Relaxed structures: I4/mmm Na2HgO2(001) on Fd-3m Si(100)

5 cells of Na2HgO2(001) on 4 of Si(100), with [120] along [011]; the film is strained by +2.6% and +2.6% in the plane and −0.4% along its normal. The learned potential PET-MAD placed the film on the substrate, for up to three pairs of terminations. DFT then relaxed up to 6 Å on each side of the interface, with the rest of the substrate held and the rest of the film rigid, and the same atoms of each slab alone.

The interface (8 H, 15 Hg, 30 Na, 30 O and 68 Si atoms), relaxed in r2SCAN+rVV10:
151
Lattice="7.6806 0 0 0 7.6806 0 0 0 57.6" pbc="T T F"
H 1.923 1.66 6.981
H 5.763 1.66 6.981
H 1.923 5.5 6.981
H 5.763 5.5 6.981
H 1.915 3.691 8.131
H 5.755 3.691 8.131
H 1.915 7.531 8.131
H 5.755 7.531 8.131
Si 1.92 2.223 8.354
Si 5.76 2.223 8.354
Si 1.92 6.063 8.354
Si 5.76 6.063 8.354
Si 3.839 1.895 9.646
Si 7.679 1.895 9.646
Si 3.839 5.736 9.646
Si 7.679 5.736 9.646
Si 0 3.818 11.002
Si 3.841 3.818 11.002
Si 0 7.658 11.002
Si 3.841 7.658 11.002
Si 1.92 0.002 12.358
Si 5.76 0.002 12.358
Si 1.92 3.842 12.358
Si 5.76 3.842 12.358
Si 1.92 1.92 13.713
Si 5.76 1.92 13.713
Si 1.92 5.76 13.713
Si 5.76 5.76 13.713
Si 0 1.92 15.071
Si 3.84 1.92 15.071
Si 0 5.76 15.071
Si 3.84 5.76 15.071
Si 0 0 16.428
Si 3.84 0 16.428
Si 0 3.84 16.428
Si 3.84 3.84 16.428
Si 1.92 0 17.786
Si 5.76 0 17.786
Si 1.92 3.84 17.786
Si 5.76 3.84 17.786
Si 1.92 1.92 19.144
Si 5.76 1.92 19.144
Si 1.92 5.76 19.144
Si 5.76 5.76 19.144
Si 0 1.92 20.502
Si 3.84 1.92 20.502
Si 0 5.76 20.502
Si 3.84 5.76 20.502
Si 0 0 21.859
Si 3.84 0 21.859
Si 0 3.84 21.859
Si 3.84 3.84 21.859
Si 1.92 0 23.217
Si 5.76 0 23.217
Si 1.92 3.84 23.217
Si 5.76 3.84 23.217
Si 1.92 1.92 24.575
Si 5.76 1.92 24.575
Si 1.92 5.76 24.575
Si 5.76 5.76 24.575
Si 0.001 1.926 25.898
Si 7.671 5.767 25.907
Si 3.851 1.917 25.982
Si 3.837 5.757 25.974
Si 0.058 3.838 27.246
Si 0.012 0.017 27.252
Si 3.822 3.841 27.369
Si 3.843 7.672 27.368
Si 5.807 3.88 28.648
Si 1.881 0.039 28.671
Si 1.889 3.891 28.733
Si 5.787 7.5 28.721
Si 6.61 1.854 29.399
Si 1.281 1.944 29.96
Si 1.388 5.852 30.002
Si 6.637 5.634 30.06
O 1.478 1.964 31.537
O 1.912 5.997 31.507
O 6.222 5.49 31.59
Na 4.179 6.026 32.453
Na 7.556 7.418 32.525
Na 5.935 3.232 32.637
Na 1.663 4.05 32.592
Na 3.334 1.565 32.717
O 5.425 0.688 33.031
O 3.822 3.82 33.197
Hg 0.74 2.083 34.895
Hg 5.442 0.652 35.037
Hg 3.885 3.751 35.183
Hg 7.398 4.596 35.191
Hg 1.931 7.33 35.193
O 5.424 0.643 37.009
O 6.936 5.349 37.04
O 2.468 6.597 37.031
O 0.844 2.13 37.055
O 3.958 3.642 37.134
Na 3.144 1.39 37.449
Na 4.701 5.995 37.375
Na 6.223 2.885 37.462
Na 1.682 4.423 37.466
Na 7.667 7.536 37.451
Na 5.454 0.604 39.368
Na 0.845 2.14 39.368
Na 3.918 3.676 39.368
Na 6.99 5.213 39.368
Na 2.381 6.749 39.368
O 3.149 1.372 39.729
O 6.221 2.909 39.729
O 1.613 4.445 39.729
O 4.685 5.981 39.729
O 0.076 7.517 39.729
Hg 3.147 1.372 41.722
Hg 6.219 2.908 41.722
Hg 1.61 4.444 41.722
Hg 4.683 5.98 41.722
Hg 0.074 7.516 41.722
O 3.149 1.372 43.716
O 6.221 2.908 43.716
O 1.613 4.444 43.716
O 4.685 5.98 43.716
O 0.077 7.516 43.716
Na 5.454 0.604 44.076
Na 0.845 2.14 44.076
Na 3.918 3.676 44.076
Na 6.99 5.212 44.076
Na 2.381 6.748 44.076
Na 3.15 1.372 45.996
Na 6.222 2.908 45.996
Na 1.613 4.445 45.996
Na 4.686 5.981 45.996
Na 0.077 7.517 45.996
O 5.449 0.604 46.347
O 0.841 2.14 46.347
O 3.913 3.677 46.347
O 6.986 5.213 46.347
O 2.377 6.749 46.347
Hg 5.453 0.602 48.327
Hg 0.844 2.138 48.327
Hg 3.916 3.674 48.327
Hg 6.989 5.21 48.327
Hg 2.38 6.747 48.327
O 5.462 0.601 50.317
O 0.854 2.138 50.317
O 3.926 3.674 50.317
O 6.998 5.21 50.317
O 2.39 6.746 50.317
Na 3.156 1.37 50.614
Na 6.228 2.906 50.614
Na 1.62 4.442 50.614
Na 4.692 5.978 50.614
Na 0.084 7.515 50.614

The strained slab of I4/mmm Na2HgO2(001) alone (15 Hg, 30 Na and 30 O atoms), relaxed in r2SCAN+rVV10:
75
Lattice="7.6806 0 0 0 7.6806 0 0 0 32" pbc="T T F"
Na 3.159 1.356 7.103
Na 6.232 2.891 7.103
Na 1.623 4.428 7.103
Na 4.696 5.964 7.103
Na 0.087 7.5 7.103
O 5.465 0.587 7.405
O 0.857 2.123 7.405
O 3.929 3.659 7.405
O 7.001 5.196 7.405
O 2.393 6.732 7.405
Hg 5.459 0.588 9.386
Hg 0.851 2.124 9.386
Hg 3.923 3.66 9.386
Hg 6.995 5.196 9.386
Hg 2.387 6.733 9.386
O 5.453 0.588 11.361
O 0.844 2.125 11.361
O 3.917 3.661 11.361
O 6.989 5.197 11.361
O 2.38 6.733 11.361
Na 3.15 1.356 11.724
Na 6.223 2.891 11.724
Na 1.614 4.428 11.724
Na 4.687 5.964 11.724
Na 0.078 7.5 11.724
Na 5.455 0.589 13.648
Na 0.846 2.125 13.648
Na 3.918 3.661 13.648
Na 6.991 5.197 13.648
Na 2.382 6.733 13.648
O 3.15 1.357 14.008
O 6.222 2.893 14.008
O 1.613 4.429 14.008
O 4.686 5.965 14.008
O 0.077 7.501 14.008
Hg 3.147 1.356 16.002
Hg 6.22 2.892 16.002
Hg 1.611 4.428 16.002
Hg 4.684 5.964 16.002
Hg 0.075 7.5 16.002
O 3.15 1.356 17.995
O 6.222 2.892 17.995
O 1.614 4.428 17.995
O 4.686 5.964 17.995
O 0.078 7.5 17.995
Na 5.455 0.588 18.356
Na 0.846 2.124 18.356
Na 3.918 3.66 18.356
Na 6.991 5.196 18.356
Na 2.382 6.732 18.356
Na 3.15 1.357 20.275
Na 6.223 2.893 20.275
Na 1.614 4.429 20.275
Na 4.686 5.965 20.275
Na 0.078 7.501 20.275
O 5.45 0.589 20.626
O 0.842 2.125 20.626
O 3.914 3.661 20.626
O 6.986 5.197 20.626
O 2.378 6.733 20.626
Hg 5.453 0.586 22.607
Hg 0.845 2.122 22.607
Hg 3.917 3.659 22.607
Hg 6.989 5.195 22.607
Hg 2.381 6.731 22.607
O 5.463 0.586 24.596
O 0.855 2.122 24.596
O 3.927 3.658 24.596
O 6.999 5.194 24.596
O 2.391 6.73 24.596
Na 3.157 1.354 24.894
Na 6.229 2.89 24.894
Na 1.62 4.426 24.894
Na 4.693 5.963 24.894
Na 0.084 7.499 24.894
